Relaxed structures: Fm-3m Cu(110) on I4/mmm Pt2Si(101)

6 cells of Cu(110) on 4 of Pt2Si(101), with [001] along [10-1]; the film is strained by +4.0% and +0.0% in the plane and −0.8% along its normal. The learned potential PET-MAD placed the film on the substrate, for up to three pairs of terminations. DFT then relaxed up to 6 Å on each side of the interface, with the rest of the substrate held and the rest of the film rigid, and the same atoms of each slab alone.

The strained slab of Fm-3m Cu(110) alone (Cu60), relaxed in r2SCAN+rVV10:
60
Lattice="0 7.1388 0 -7.8758 0 0 0 0 24" pbc="T T F"
Cu -6.599 0.798 6.45
Cu -3.974 0.798 6.45
Cu -1.348 0.798 6.45
Cu -6.599 4.368 6.45
Cu -3.974 4.368 6.45
Cu -1.348 4.368 6.45
Cu -5.286 2.583 7.557
Cu -2.661 2.583 7.557
Cu -0.036 2.583 7.557
Cu -5.286 6.153 7.557
Cu -2.661 6.153 7.557
Cu -0.036 6.153 7.557
Cu -6.599 0.799 8.864
Cu -3.974 0.799 8.864
Cu -1.348 0.799 8.864
Cu -6.599 4.368 8.864
Cu -3.974 4.368 8.864
Cu -1.348 4.368 8.864
Cu -5.287 2.583 10.1
Cu -2.661 2.583 10.1
Cu -0.036 2.583 10.1
Cu -5.287 6.153 10.1
Cu -2.661 6.153 10.1
Cu -0.036 6.153 10.1
Cu -6.6 0.799 11.352
Cu -3.975 0.799 11.352
Cu -1.349 0.799 11.352
Cu -6.6 4.368 11.352
Cu -3.975 4.368 11.352
Cu -1.349 4.368 11.352
Cu -5.288 2.584 12.619
Cu -2.663 2.584 12.619
Cu -0.037 2.584 12.619
Cu -5.288 6.153 12.619
Cu -2.663 6.153 12.619
Cu -0.037 6.153 12.619
Cu -6.599 0.799 13.846
Cu -3.974 0.799 13.846
Cu -1.349 0.799 13.846
Cu -6.599 4.368 13.846
Cu -3.974 4.368 13.846
Cu -1.349 4.368 13.846
Cu -5.284 2.584 15.069
Cu -2.658 2.584 15.069
Cu -0.033 2.584 15.069
Cu -5.284 6.153 15.069
Cu -2.658 6.153 15.069
Cu -0.033 6.153 15.069
Cu -6.598 0.797 16.364
Cu -3.972 0.797 16.364
Cu -1.347 0.797 16.364
Cu -6.598 4.366 16.364
Cu -3.972 4.366 16.364
Cu -1.347 4.366 16.364
Cu -5.286 2.581 17.474
Cu -2.661 2.581 17.474
Cu -0.035 2.581 17.474
Cu -5.286 6.15 17.474
Cu -2.661 6.15 17.474
Cu -0.035 6.15 17.474
